Relaxed structures from a DFT study of P at the Σ3 (111)[1-10] symmetric tilt grain boundary in fcc Ir

They can include metastable forms and reference structures, such as a clean host or a free molecule. Learned potentials proposed many of the starting structures, and made any amorphous part.

A periodic cell (143 Ir and 1 P atoms), relaxed in r2SCAN with the first 12 atoms held:
144
Lattice="8.1564 -4.7091 0 8.1564 4.7091 0 0 0 26.646" pbc="T T T"
Ir 6.118 -3.532 0
Ir 8.836 -3.532 0
Ir 2.04 -1.177 0
Ir 4.758 -1.177 0
Ir 7.477 -1.177 0
Ir 10.196 -1.177 0
Ir 12.914 -1.177 0
Ir 3.399 1.177 0
Ir 6.117 1.177 0
Ir 8.836 1.177 0
Ir 11.555 1.177 0
Ir 7.477 3.532 0
Ir 6.12 -1.963 2.228
Ir 8.84 -1.964 2.228
Ir 11.559 -1.964 2.228
Ir 2.043 0.39 2.228
Ir 4.765 0.388 2.23
Ir 7.479 0.391 2.228
Ir 10.199 0.392 2.229
Ir 12.92 0.391 2.228
Ir 15.635 0.39 2.229
Ir 6.122 2.746 2.228
Ir 8.84 2.743 2.228
Ir 11.558 2.743 2.228
Ir 7.481 -2.751 4.432
Ir 4.762 -2.75 4.436
Ir 10.2 -2.75 4.436
Ir 3.405 -0.396 4.431
Ir 6.127 -0.398 4.448
Ir 8.841 -0.394 4.432
Ir 11.559 -0.394 4.43
Ir 14.272 -0.398 4.448
Ir 4.764 1.958 4.431
Ir 7.481 1.96 4.436
Ir 10.2 1.967 4.448
Ir 8.84 4.314 4.43
Ir 6.127 -3.533 6.662
Ir 8.846 -3.535 6.653
Ir 4.761 -1.182 6.662
Ir 7.481 -1.18 6.656
Ir 10.203 -1.184 6.653
Ir 12.924 -1.18 6.654
Ir 3.405 1.174 6.654
Ir 6.122 1.177 6.662
Ir 8.842 1.169 6.661
Ir 11.563 1.168 6.658
Ir 7.489 3.53 6.658
Ir 10.203 3.525 6.654
Ir 7.502 -4.317 8.884
Ir 6.126 -1.966 8.887
Ir 8.855 -1.973 8.858
Ir 11.566 -1.973 8.865
Ir 2.054 0.389 8.866
Ir 4.754 0.395 8.888
Ir 7.484 0.386 8.887
Ir 10.208 0.371 8.884
Ir 12.924 0.388 8.885
Ir 6.129 2.747 8.882
Ir 8.845 2.74 8.884
Ir 11.561 2.737 8.882
Ir 7.515 -2.751 11.081
Ir 0.715 -0.38 11.076
Ir 3.402 -0.394 11.075
Ir 6.12 -0.393 11.094
Ir 8.858 -0.422 11.081
Ir 11.56 -0.431 11.076
Ir 14.276 -0.383 11.089
Ir 4.762 1.96 11.075
Ir 7.479 1.965 11.092
Ir 10.189 1.956 11.089
Ir 12.914 1.959 11.093
P 9.997 -2.627 11.507
Ir 8.798 -3.551 13.343
Ir 2.04 -1.174 13.313
Ir 4.756 -1.174 13.322
Ir 7.468 -1.172 13.329
Ir 12.912 -1.18 13.313
Ir 10.193 -1.133 13.345
Ir 3.394 1.18 13.274
Ir 6.114 1.178 13.322
Ir 8.829 1.185 13.325
Ir 11.551 1.18 13.324
Ir 14.264 1.18 13.325
Ir 7.473 3.534 13.324
Ir 4.751 -2.744 15.553
Ir 7.467 -2.738 15.564
Ir 10.191 -2.744 15.562
Ir 3.391 -0.388 15.55
Ir 6.108 -0.387 15.561
Ir 8.823 -0.389 15.564
Ir 11.561 -0.392 15.563
Ir 14.271 -0.388 15.558
Ir 4.751 1.966 15.55
Ir 7.47 1.967 15.553
Ir 10.19 1.963 15.558
Ir 8.839 4.312 15.563
Ir 7.473 -4.314 17.765
Ir 3.394 -1.957 17.76
Ir 6.111 -1.959 17.766
Ir 8.831 -1.959 17.765
Ir 11.55 -1.96 17.761
Ir 2.035 0.396 17.761
Ir 4.751 0.397 17.764
Ir 7.471 0.397 17.766
Ir 10.192 0.395 17.765
Ir 12.911 0.396 17.769
Ir 6.111 2.749 17.76
Ir 8.832 2.748 17.769
Ir 6.114 -3.531 19.986
Ir 8.833 -3.531 19.986
Ir 2.036 -1.176 19.989
Ir 4.755 -1.176 19.986
Ir 7.474 -1.175 19.988
Ir 10.193 -1.175 19.986
Ir 12.912 -1.175 19.989
Ir 3.396 1.179 19.986
Ir 6.114 1.179 19.986
Ir 8.834 1.18 19.986
Ir 11.552 1.182 19.986
Ir 7.472 3.532 19.986
Ir 4.756 -2.746 22.208
Ir 7.476 -2.745 22.209
Ir 10.193 -2.746 22.208
Ir 0.678 -0.391 22.209
Ir 3.395 -0.39 22.21
Ir 6.114 -0.39 22.209
Ir 8.834 -0.392 22.209
Ir 11.553 -0.391 22.209
Ir 14.271 -0.391 22.209
Ir 4.754 1.965 22.209
Ir 7.474 1.964 22.208
Ir 10.193 1.964 22.209
Ir 7.474 -4.315 24.417
Ir 3.396 -1.961 24.417
Ir 6.115 -1.961 24.416
Ir 8.834 -1.961 24.419
Ir 11.552 -1.961 24.418
Ir 2.037 0.394 24.418
Ir 4.756 0.394 24.418
Ir 7.475 0.394 24.416
Ir 10.193 0.394 24.416
Ir 12.912 0.395 24.417
Ir 6.115 2.749 24.417
Ir 8.833 2.748 24.417

A periodic cell (143 Ir and 1 P atoms), relaxed in r2SCAN with the first 12 atoms held:
144
Lattice="8.1564 -4.7091 0 8.1564 4.7091 0 0 0 26.646" pbc="T T T"
Ir 6.118 -3.532 0
Ir 8.836 -3.532 0
Ir 2.04 -1.177 0
Ir 4.758 -1.177 0
Ir 7.477 -1.177 0
Ir 10.196 -1.177 0
Ir 12.914 -1.177 0
Ir 3.399 1.177 0
Ir 6.117 1.177 0
Ir 8.836 1.177 0
Ir 11.555 1.177 0
Ir 7.477 3.532 0
Ir 7.48 -4.318 2.229
Ir 3.4 -1.964 2.231
Ir 6.12 -1.964 2.23
Ir 8.838 -1.965 2.228
Ir 11.556 -1.964 2.23
Ir 2.04 0.391 2.229
Ir 4.76 0.391 2.231
Ir 7.479 0.391 2.231
Ir 10.197 0.391 2.231
Ir 12.916 0.391 2.231
Ir 6.119 2.746 2.231
Ir 8.838 2.746 2.23
Ir 4.76 -2.748 4.437
Ir 7.478 -2.749 4.44
Ir 10.196 -2.749 4.439
Ir 0.681 -0.393 4.439
Ir 3.403 -0.396 4.443
Ir 6.118 -0.395 4.438
Ir 8.838 -0.393 4.44
Ir 11.557 -0.394 4.439
Ir 14.274 -0.395 4.441
Ir 4.759 1.962 4.438
Ir 7.478 1.959 4.439
Ir 10.197 1.96 4.439
Ir 8.839 -3.535 6.666
Ir 2.041 -1.179 6.66
Ir 4.764 -1.182 6.672
Ir 7.481 -1.18 6.66
Ir 10.195 -1.18 6.659
Ir 12.911 -1.182 6.672
Ir 3.4 1.175 6.659
Ir 6.119 1.175 6.66
Ir 8.838 1.182 6.672
Ir 11.558 1.175 6.66
Ir 14.277 1.174 6.661
Ir 7.479 3.532 6.66
Ir 7.481 -4.316 8.892
Ir 6.119 -1.963 8.881
Ir 8.839 -1.969 8.888
Ir 11.562 -1.962 8.879
Ir 2.043 0.39 8.887
Ir 4.758 0.392 8.886
Ir 7.477 0.385 8.886
Ir 10.203 0.384 8.886
Ir 12.921 0.393 8.888
Ir 6.125 2.743 8.885
Ir 8.84 2.737 8.876
Ir 11.556 2.743 8.887
Ir 7.501 -2.768 11.12
Ir 10.196 -2.764 11.106
Ir 4.765 -2.749 11.095
Ir 3.386 -0.393 11.102
Ir 6.117 -0.393 11.09
Ir 8.841 -0.403 11.088
Ir 11.561 -0.397 11.09
Ir 14.294 -0.395 11.101
Ir 4.76 1.963 11.094
Ir 7.485 1.956 11.089
Ir 10.196 1.956 11.094
Ir 8.843 4.296 11.099
Ir 2.053 -1.183 13.317
Ir 4.767 -1.166 13.321
Ir 7.462 -1.158 13.318
Ir 10.202 -1.192 13.316
Ir 12.901 -1.16 13.321
Ir 3.417 1.153 13.317
Ir 6.114 1.201 13.323
Ir 8.833 1.189 13.321
Ir 11.555 1.183 13.322
Ir 14.283 1.155 13.319
Ir 7.477 3.52 13.317
P 8.736 -3.155 13.451
Ir 7.484 -2.76 15.535
Ir 10.192 -2.763 15.524
Ir 3.387 -0.394 15.538
Ir 14.286 -0.397 15.54
Ir 10.194 1.959 15.549
Ir 8.84 4.299 15.531
Ir 4.762 -2.746 15.552
Ir 6.111 -0.389 15.557
Ir 8.84 -0.39 15.555
Ir 11.559 -0.393 15.554
Ir 4.755 1.965 15.552
Ir 7.481 1.959 15.553
Ir 7.476 -4.31 17.753
Ir 6.108 -1.953 17.779
Ir 8.835 -1.962 17.758
Ir 11.56 -1.955 17.771
Ir 2.038 0.397 17.753
Ir 4.753 0.398 17.758
Ir 7.473 0.389 17.759
Ir 10.198 0.389 17.759
Ir 12.917 0.397 17.757
Ir 6.121 2.748 17.759
Ir 8.836 2.744 17.767
Ir 11.551 2.748 17.757
Ir 6.118 -3.532 19.984
Ir 8.836 -3.531 19.978
Ir 2.039 -1.174 19.984
Ir 4.756 -1.175 19.979
Ir 7.478 -1.177 19.985
Ir 10.193 -1.177 19.985
Ir 12.911 -1.178 19.976
Ir 3.396 1.178 19.985
Ir 6.117 1.179 19.986
Ir 8.836 1.185 19.973
Ir 11.555 1.179 19.986
Ir 7.477 3.536 19.984
Ir 4.758 -2.746 22.209
Ir 7.478 -2.747 22.206
Ir 10.195 -2.747 22.206
Ir 0.68 -0.391 22.206
Ir 3.401 -0.394 22.202
Ir 6.117 -0.392 22.207
Ir 8.837 -0.39 22.205
Ir 11.555 -0.392 22.207
Ir 14.271 -0.394 22.203
Ir 4.758 1.964 22.208
Ir 7.478 1.962 22.206
Ir 10.195 1.962 22.206
Ir 7.477 -4.316 24.416
Ir 3.398 -1.961 24.415
Ir 6.118 -1.962 24.415
Ir 8.836 -1.963 24.417
Ir 11.554 -1.962 24.416
Ir 2.038 0.393 24.416
Ir 4.757 0.393 24.415
Ir 7.477 0.393 24.415
Ir 10.196 0.393 24.415
Ir 12.914 0.393 24.415
Ir 6.118 2.747 24.415
Ir 8.836 2.748 24.416

A periodic cell (144 Ir and 1 P atoms), relaxed in r2SCAN with the first 12 atoms held:
145
Lattice="8.1564 -4.7091 0 8.1564 4.7091 0 0 0 26.646" pbc="T T T"
Ir 6.118 -3.532 0
Ir 8.836 -3.532 0
Ir 2.04 -1.177 0
Ir 4.758 -1.177 0
Ir 7.477 -1.177 0
Ir 10.196 -1.177 0
Ir 12.914 -1.177 0
Ir 3.399 1.177 0
Ir 6.117 1.177 0
Ir 8.836 1.177 0
Ir 11.555 1.177 0
Ir 7.477 3.532 0
Ir 7.478 -4.317 2.221
Ir 6.116 -1.961 2.218
Ir 8.837 -1.963 2.221
Ir 11.558 -1.961 2.219
Ir 2.039 0.393 2.221
Ir 4.756 0.394 2.216
Ir 7.477 0.389 2.215
Ir 10.197 0.389 2.215
Ir 12.917 0.394 2.215
Ir 6.121 2.748 2.215
Ir 8.837 2.744 2.218
Ir 11.553 2.747 2.215
Ir 7.471 -2.744 4.415
Ir 10.199 -2.744 4.416
Ir 3.403 -0.395 4.416
Ir 6.114 -0.388 4.418
Ir 8.836 -0.388 4.415
Ir 11.557 -0.388 4.418
Ir 14.269 -0.394 4.415
Ir 4.761 1.963 4.418
Ir 7.474 1.958 4.418
Ir 10.197 1.959 4.418
Ir 12.909 1.963 4.417
Ir 8.835 4.312 4.416
Ir 6.097 -3.516 6.614
Ir 8.835 -3.531 6.616
Ir 4.758 -1.178 6.646
Ir 7.453 -1.168 6.614
Ir 10.219 -1.169 6.613
Ir 12.914 -1.178 6.646
Ir 3.417 1.193 6.613
Ir 6.116 1.177 6.641
Ir 8.836 1.178 6.646
Ir 11.554 1.178 6.641
Ir 7.481 3.507 6.613
Ir 10.191 3.507 6.614
Ir 8.837 -1.769 8.731
Ir 2.207 0.295 8.731
Ir 15.466 0.295 8.731
Ir 6.104 -1.955 8.882
Ir 11.568 -1.954 8.884
Ir 4.789 0.401 8.889
Ir 7.455 0.414 8.889
Ir 10.219 0.414 8.889
Ir 12.884 0.4 8.889
Ir 6.11 2.716 8.889
Ir 8.836 2.731 8.884
Ir 11.563 2.716 8.889
P 8.837 -3.533 10.023
Ir 3.41 -0.399 11.121
Ir 6.109 -0.359 11.112
Ir 8.838 -0.382 11.12
Ir 11.567 -0.359 11.111
Ir 14.266 -0.4 11.119
Ir 7.453 1.935 11.111
Ir 10.222 1.935 11.112
Ir 4.794 1.952 11.112
Ir 12.881 1.952 11.112
Ir 7.299 -2.645 11.287
Ir 10.376 -2.644 11.286
Ir 8.837 4.108 11.286
Ir 8.84 -3.534 13.397
Ir 2.069 -1.191 13.408
Ir 4.761 -1.179 13.362
Ir 10.194 -1.15 13.409
Ir 12.918 -1.179 13.362
Ir 7.484 -1.149 13.409
Ir 3.425 1.158 13.408
Ir 6.12 1.174 13.368
Ir 8.839 1.175 13.362
Ir 11.558 1.176 13.368
Ir 14.252 1.156 13.409
Ir 7.452 3.52 13.409
Ir 7.476 -2.747 15.604
Ir 10.2 -2.747 15.604
Ir 3.405 -0.397 15.61
Ir 6.12 -0.391 15.602
Ir 8.838 -0.387 15.611
Ir 11.556 -0.392 15.602
Ir 14.27 -0.397 15.611
Ir 4.762 1.959 15.603
Ir 7.476 1.96 15.602
Ir 10.2 1.96 15.603
Ir 12.914 1.959 15.602
Ir 8.838 4.312 15.604
Ir 6.117 -1.962 17.802
Ir 8.837 -1.961 17.801
Ir 11.558 -1.962 17.803
Ir 2.043 0.39 17.801
Ir 4.762 0.393 17.807
Ir 7.475 0.393 17.807
Ir 10.2 0.393 17.807
Ir 12.913 0.393 17.807
Ir 15.632 0.39 17.801
Ir 6.118 2.743 17.807
Ir 8.838 2.744 17.803
Ir 11.556 2.743 17.807
Ir 6.12 -3.532 20.017
Ir 8.838 -3.533 20.013
Ir 2.039 -1.177 20.018
Ir 4.759 -1.178 20.016
Ir 7.478 -1.18 20.017
Ir 10.197 -1.18 20.017
Ir 12.917 -1.178 20.016
Ir 3.398 1.177 20.018
Ir 6.119 1.176 20.02
Ir 8.838 1.175 20.016
Ir 11.556 1.176 20.02
Ir 7.479 3.532 20.017
Ir 4.759 -2.748 22.23
Ir 7.478 -2.748 22.229
Ir 10.196 -2.748 22.228
Ir 0.68 -0.393 22.228
Ir 3.399 -0.393 22.228
Ir 6.118 -0.393 22.23
Ir 8.837 -0.393 22.229
Ir 11.556 -0.393 22.23
Ir 14.274 -0.393 22.229
Ir 4.758 1.962 22.23
Ir 7.477 1.962 22.23
Ir 10.196 1.962 22.23
Ir 7.477 -4.316 24.429
Ir 3.398 -1.962 24.428
Ir 6.117 -1.962 24.429
Ir 8.836 -1.962 24.429
Ir 11.554 -1.962 24.429
Ir 2.038 0.393 24.429
Ir 4.757 0.393 24.428
Ir 7.476 0.393 24.428
Ir 10.195 0.392 24.428
Ir 12.914 0.393 24.428
Ir 6.117 2.748 24.428
Ir 8.836 2.748 24.429

A periodic cell (143 Ir and 1 P atoms), relaxed in r2SCAN with the first 12 atoms held:
144
Lattice="8.1564 -4.7091 0 8.1564 4.7091 0 0 0 26.646" pbc="T T T"
Ir 6.118 -3.532 0
Ir 8.836 -3.532 0
Ir 2.04 -1.177 0
Ir 4.758 -1.177 0
Ir 7.477 -1.177 0
Ir 10.196 -1.177 0
Ir 12.914 -1.177 0
Ir 3.399 1.177 0
Ir 6.117 1.177 0
Ir 8.836 1.177 0
Ir 11.555 1.177 0
Ir 7.477 3.532 0
Ir 3.403 -1.965 2.228
Ir 6.12 -1.964 2.229
Ir 8.841 -1.965 2.229
Ir 11.559 -1.965 2.229
Ir 2.044 0.391 2.229
Ir 4.765 0.389 2.232
Ir 7.48 0.391 2.229
Ir 10.199 0.392 2.232
Ir 12.918 0.39 2.228
Ir 15.635 0.389 2.232
Ir 6.122 2.745 2.228
Ir 8.841 2.745 2.227
Ir 4.763 -2.75 4.436
Ir 7.482 -2.75 4.437
Ir 10.199 -2.748 4.439
Ir 0.684 -0.394 4.436
Ir 3.404 -0.395 4.434
Ir 6.128 -0.399 4.447
Ir 8.841 -0.395 4.437
Ir 11.559 -0.395 4.436
Ir 14.28 -0.395 4.438
Ir 4.763 1.958 4.434
Ir 7.482 1.96 4.436
Ir 10.2 1.958 4.438
Ir 12.936 -1.175 6.636
Ir 10.204 3.512 6.636
Ir 6.127 -3.533 6.665
Ir 8.845 -3.538 6.663
Ir 4.761 -1.18 6.663
Ir 7.483 -1.181 6.658
Ir 10.206 -1.182 6.663
Ir 3.405 1.173 6.651
Ir 6.121 1.177 6.663
Ir 8.842 1.17 6.665
Ir 11.562 1.169 6.665
Ir 7.487 3.53 6.665
Ir 7.482 -4.312 8.901
Ir 6.122 -1.963 8.886
Ir 8.839 -1.964 8.915
Ir 11.565 -1.954 8.871
Ir 2.037 0.379 8.87
Ir 4.774 0.383 8.881
Ir 7.48 0.389 8.886
Ir 10.194 0.386 8.902
Ir 12.922 0.386 8.885
Ir 6.131 2.747 8.882
Ir 8.845 2.744 8.884
Ir 11.562 2.736 8.881
P 10.466 -2.906 10.801
Ir 7.481 -2.745 11.109
Ir 0.679 -0.361 11.112
Ir 3.388 -0.379 11.1
Ir 6.127 -0.397 11.096
Ir 8.837 -0.396 11.109
Ir 11.528 -0.406 11.111
Ir 14.281 -0.409 11.099
Ir 4.742 1.965 11.1
Ir 7.491 1.962 11.094
Ir 10.214 1.966 11.099
Ir 12.923 1.951 11.094
Ir 8.829 -3.524 13.336
Ir 2.034 -1.159 13.325
Ir 4.755 -1.174 13.321
Ir 7.488 -1.183 13.318
Ir 10.186 -1.174 13.336
Ir 12.896 -1.18 13.325
Ir 3.386 1.185 13.331
Ir 6.114 1.179 13.321
Ir 8.836 1.184 13.326
Ir 11.553 1.18 13.325
Ir 14.269 1.175 13.326
Ir 7.474 3.534 13.325
Ir 10.188 -2.742 15.534
Ir 4.753 -2.743 15.552
Ir 7.47 -2.742 15.557
Ir 3.392 -0.39 15.555
Ir 6.111 -0.388 15.555
Ir 8.829 -0.388 15.557
Ir 11.552 -0.388 15.558
Ir 14.271 -0.389 15.557
Ir 4.753 1.968 15.555
Ir 7.471 1.965 15.552
Ir 10.192 1.964 15.557
Ir 8.831 4.318 15.558
Ir 7.472 -4.314 17.766
Ir 3.395 -1.956 17.76
Ir 6.116 -1.96 17.76
Ir 8.834 -1.96 17.762
Ir 11.55 -1.96 17.763
Ir 2.036 0.397 17.763
Ir 4.753 0.396 17.764
Ir 7.474 0.394 17.76
Ir 10.192 0.396 17.766
Ir 12.908 0.394 17.76
Ir 6.111 2.748 17.76
Ir 8.832 2.752 17.76
Ir 6.115 -3.53 19.985
Ir 8.833 -3.53 19.985
Ir 2.037 -1.177 19.986
Ir 4.755 -1.176 19.985
Ir 7.474 -1.175 19.985
Ir 10.193 -1.175 19.985
Ir 12.913 -1.175 19.986
Ir 3.397 1.179 19.985
Ir 6.115 1.18 19.985
Ir 8.834 1.179 19.985
Ir 11.554 1.18 19.985
Ir 7.474 3.532 19.985
Ir 4.756 -2.746 22.207
Ir 7.476 -2.745 22.209
Ir 10.194 -2.746 22.208
Ir 0.678 -0.391 22.209
Ir 3.396 -0.39 22.209
Ir 6.115 -0.391 22.206
Ir 8.834 -0.392 22.209
Ir 11.553 -0.391 22.209
Ir 14.271 -0.392 22.206
Ir 4.755 1.964 22.209
Ir 7.475 1.964 22.207
Ir 10.194 1.965 22.206
Ir 7.475 -4.316 24.417
Ir 3.396 -1.961 24.417
Ir 6.115 -1.96 24.416
Ir 8.834 -1.96 24.416
Ir 11.553 -1.961 24.416
Ir 2.037 0.394 24.416
Ir 4.756 0.394 24.417
Ir 7.474 0.394 24.416
Ir 10.194 0.394 24.417
Ir 12.912 0.395 24.416
Ir 6.115 2.749 24.417
Ir 8.834 2.748 24.417

A periodic cell (143 Ir and 1 P atoms), relaxed in r2SCAN with the first 12 atoms held:
144
Lattice="8.1564 -4.7091 0 8.1564 4.7091 0 0 0 26.646" pbc="T T T"
Ir 6.118 -3.532 0
Ir 8.836 -3.532 0
Ir 2.04 -1.177 0
Ir 4.758 -1.177 0
Ir 7.477 -1.177 0
Ir 10.196 -1.177 0
Ir 12.914 -1.177 0
Ir 3.399 1.177 0
Ir 6.117 1.177 0
Ir 8.836 1.177 0
Ir 11.555 1.177 0
Ir 7.477 3.532 0
Ir 6.116 -1.964 2.228
Ir 8.836 -1.965 2.229
Ir 11.554 -1.964 2.229
Ir 2.038 0.391 2.228
Ir 4.759 0.39 2.232
Ir 7.476 0.39 2.228
Ir 10.195 0.393 2.232
Ir 12.915 0.39 2.229
Ir 15.63 0.389 2.232
Ir 6.117 2.746 2.228
Ir 8.836 2.745 2.227
Ir 11.554 2.745 2.227
Ir 7.474 -2.75 4.434
Ir 10.194 -2.748 4.44
Ir 3.397 -0.394 4.436
Ir 6.114 -0.394 4.438
Ir 8.835 -0.395 4.436
Ir 11.553 -0.394 4.436
Ir 14.266 -0.398 4.446
Ir 4.755 1.959 4.437
Ir 7.474 1.96 4.436
Ir 10.193 1.959 4.438
Ir 12.911 1.96 4.436
Ir 8.833 4.315 4.433
Ir 7.461 -1.175 6.637
Ir 10.191 3.513 6.637
Ir 6.118 -3.533 6.663
Ir 8.835 -3.536 6.651
Ir 4.751 -1.179 6.664
Ir 10.192 -1.181 6.663
Ir 12.914 -1.18 6.656
Ir 3.396 1.172 6.663
Ir 6.113 1.178 6.665
Ir 8.834 1.169 6.664
Ir 11.555 1.17 6.665
Ir 7.479 3.529 6.662
Ir 6.11 -1.961 8.881
Ir 8.832 -1.954 8.87
Ir 11.56 -1.962 8.914
Ir 2.047 0.38 8.872
Ir 4.76 0.397 8.901
Ir 7.475 0.386 8.883
Ir 10.204 0.388 8.901
Ir 12.916 0.39 8.887
Ir 15.624 0.384 8.881
Ir 6.12 2.746 8.887
Ir 8.835 2.737 8.882
Ir 11.552 2.744 8.884
P 9.932 -2.891 10.798
Ir 7.499 -2.744 11.1
Ir 0.699 -0.379 11.101
Ir 3.408 -0.361 11.111
Ir 6.12 -0.408 11.1
Ir 8.873 -0.409 11.11
Ir 11.563 -0.394 11.109
Ir 14.273 -0.396 11.096
Ir 4.762 1.962 11.109
Ir 7.476 1.952 11.093
Ir 10.185 1.966 11.1
Ir 12.908 1.962 11.094
Ir 6.13 -3.53 13.321
Ir 8.858 -3.525 13.333
Ir 2.054 -1.159 13.325
Ir 4.77 -1.175 13.325
Ir 7.505 -1.181 13.325
Ir 10.214 -1.174 13.337
Ir 12.913 -1.184 13.318
Ir 3.414 1.184 13.334
Ir 6.131 1.175 13.326
Ir 8.848 1.179 13.324
Ir 11.565 1.182 13.326
Ir 7.49 3.534 13.321
Ir 10.208 -2.742 15.534
Ir 4.768 -2.744 15.552
Ir 7.486 -2.742 15.555
Ir 0.691 -0.391 15.555
Ir 3.409 -0.391 15.559
Ir 6.127 -0.39 15.558
Ir 8.845 -0.388 15.558
Ir 11.568 -0.388 15.557
Ir 14.286 -0.388 15.554
Ir 4.77 1.967 15.557
Ir 7.486 1.966 15.552
Ir 10.205 1.964 15.557
Ir 7.485 -4.314 17.764
Ir 3.407 -1.957 17.759
Ir 6.128 -1.961 17.76
Ir 8.846 -1.96 17.763
Ir 11.562 -1.96 17.762
Ir 2.047 0.397 17.763
Ir 4.766 0.395 17.766
Ir 7.487 0.394 17.76
Ir 10.204 0.396 17.766
Ir 12.921 0.393 17.76
Ir 6.123 2.749 17.759
Ir 8.844 2.753 17.761
Ir 6.125 -3.53 19.986
Ir 8.843 -3.53 19.985
Ir 2.046 -1.177 19.986
Ir 4.765 -1.177 19.985
Ir 7.484 -1.175 19.986
Ir 10.203 -1.175 19.985
Ir 12.923 -1.175 19.986
Ir 3.406 1.179 19.985
Ir 6.125 1.18 19.985
Ir 8.843 1.179 19.985
Ir 11.563 1.18 19.985
Ir 7.484 3.533 19.986
Ir 4.763 -2.746 22.207
Ir 7.483 -2.745 22.209
Ir 10.201 -2.746 22.208
Ir 0.684 -0.391 22.209
Ir 3.402 -0.39 22.209
Ir 6.122 -0.391 22.206
Ir 8.841 -0.392 22.209
Ir 11.56 -0.391 22.209
Ir 14.278 -0.392 22.207
Ir 4.762 1.964 22.209
Ir 7.482 1.964 22.207
Ir 10.201 1.965 22.206
Ir 7.479 -4.316 24.417
Ir 3.401 -1.961 24.417
Ir 6.12 -1.96 24.416
Ir 8.838 -1.961 24.417
Ir 11.558 -1.961 24.416
Ir 2.041 0.394 24.416
Ir 4.76 0.394 24.416
Ir 7.479 0.394 24.416
Ir 10.198 0.394 24.417
Ir 12.916 0.395 24.417
Ir 6.12 2.749 24.417
Ir 8.838 2.748 24.417

A slab (144 Ir and 1 P atoms), relaxed in r2SCAN with the first 12 atoms held:
145
Lattice="8.1564 -4.7091 0 8.1564 4.7091 0 0 0 37.32" pbc="T T F"
Ir 6.118 -3.532 19.77
Ir 8.836 -3.532 19.77
Ir 2.04 -1.178 19.77
Ir 4.759 -1.178 19.77
Ir 7.477 -1.178 19.77
Ir 10.196 -1.178 19.77
Ir 12.915 -1.178 19.77
Ir 3.399 1.177 19.77
Ir 6.118 1.177 19.77
Ir 8.837 1.177 19.77
Ir 11.556 1.177 19.77
Ir 7.477 3.531 19.77
P 10.195 -2.747 4.818
Ir 8.776 -3.566 6.42
Ir 10.195 -1.109 6.42
Ir 3.458 1.143 6.421
Ir 4.759 -1.185 6.502
Ir 7.449 -1.161 6.509
Ir 12.943 -1.161 6.509
Ir 6.124 1.18 6.502
Ir 8.829 1.182 6.502
Ir 11.562 1.181 6.503
Ir 14.266 1.18 6.502
Ir 7.476 3.524 6.503
Ir 10.195 3.498 6.509
Ir 4.757 -2.747 8.671
Ir 7.486 -2.74 8.672
Ir 10.195 -2.747 8.682
Ir 0.688 -0.386 8.672
Ir 3.386 -0.386 8.671
Ir 6.114 -0.391 8.681
Ir 8.834 -0.405 8.672
Ir 11.553 -0.403 8.672
Ir 14.275 -0.391 8.68
Ir 4.746 1.969 8.671
Ir 7.476 1.962 8.671
Ir 10.194 1.96 8.68
Ir 7.477 -4.317 10.875
Ir 6.112 -1.96 10.884
Ir 8.833 -1.961 10.878
Ir 11.558 -1.961 10.877
Ir 2.039 0.389 10.877
Ir 4.757 0.393 10.875
Ir 7.472 0.395 10.884
Ir 10.195 0.392 10.875
Ir 12.918 0.395 10.884
Ir 6.122 2.749 10.884
Ir 8.835 2.742 10.884
Ir 11.555 2.742 10.884
Ir 8.838 -3.531 13.108
Ir 2.039 -1.174 13.11
Ir 4.759 -1.177 13.107
Ir 7.48 -1.18 13.11
Ir 10.196 -1.18 13.108
Ir 12.911 -1.18 13.11
Ir 3.397 1.178 13.108
Ir 6.118 1.176 13.107
Ir 8.837 1.178 13.107
Ir 11.555 1.177 13.106
Ir 14.274 1.176 13.107
Ir 7.477 3.532 13.106
Ir 4.757 -2.747 15.331
Ir 7.475 -2.747 15.331
Ir 10.195 -2.747 15.335
Ir 3.399 -0.393 15.331
Ir 6.117 -0.393 15.331
Ir 8.835 -0.392 15.331
Ir 11.554 -0.392 15.331
Ir 14.273 -0.393 15.331
Ir 4.758 1.962 15.331
Ir 7.476 1.962 15.331
Ir 10.195 1.963 15.331
Ir 8.835 4.316 15.331
Ir 7.477 -4.316 17.541
Ir 3.398 -1.962 17.541
Ir 6.117 -1.962 17.541
Ir 8.836 -1.962 17.543
Ir 11.554 -1.962 17.543
Ir 2.039 0.393 17.543
Ir 4.757 0.393 17.541
Ir 7.477 0.392 17.541
Ir 10.195 0.392 17.541
Ir 12.914 0.392 17.541
Ir 6.117 2.747 17.541
Ir 8.836 2.747 17.541
Ir 7.475 -4.316 22.001
Ir 3.397 -1.961 22.002
Ir 6.115 -1.961 22.002
Ir 8.834 -1.961 22.002
Ir 11.553 -1.961 22.002
Ir 2.037 0.394 22.002
Ir 4.756 0.393 22.001
Ir 7.475 0.394 22.002
Ir 10.194 0.393 22.001
Ir 12.913 0.394 22.002
Ir 6.116 2.748 22.002
Ir 8.834 2.748 22.002
Ir 4.757 -2.746 24.212
Ir 7.475 -2.746 24.211
Ir 10.194 -2.746 24.211
Ir 0.678 -0.392 24.211
Ir 3.397 -0.392 24.211
Ir 6.116 -0.392 24.211
Ir 8.835 -0.392 24.211
Ir 11.553 -0.392 24.211
Ir 14.272 -0.392 24.211
Ir 4.756 1.963 24.211
Ir 7.475 1.963 24.212
Ir 10.194 1.963 24.211
Ir 6.118 -3.532 26.442
Ir 8.836 -3.532 26.442
Ir 2.039 -1.177 26.442
Ir 4.758 -1.177 26.443
Ir 7.477 -1.177 26.442
Ir 10.196 -1.177 26.442
Ir 12.915 -1.177 26.442
Ir 3.399 1.177 26.442
Ir 6.118 1.177 26.443
Ir 8.836 1.177 26.442
Ir 11.555 1.177 26.442
Ir 7.477 3.532 26.442
Ir 7.476 -4.316 28.65
Ir 3.398 -1.962 28.65
Ir 6.116 -1.962 28.65
Ir 8.835 -1.962 28.649
Ir 11.554 -1.962 28.649
Ir 2.038 0.393 28.649
Ir 4.757 0.393 28.649
Ir 7.476 0.393 28.65
Ir 10.195 0.393 28.65
Ir 12.913 0.393 28.65
Ir 6.117 2.748 28.65
Ir 8.835 2.748 28.65
Ir 4.757 -2.746 30.821
Ir 7.476 -2.747 30.821
Ir 10.195 -2.747 30.821
Ir 0.679 -0.392 30.821
Ir 3.398 -0.392 30.821
Ir 6.117 -0.392 30.821
Ir 8.835 -0.392 30.821
Ir 11.554 -0.392 30.821
Ir 14.273 -0.392 30.821
Ir 4.757 1.963 30.821
Ir 7.476 1.963 30.821
Ir 10.195 1.963 30.821
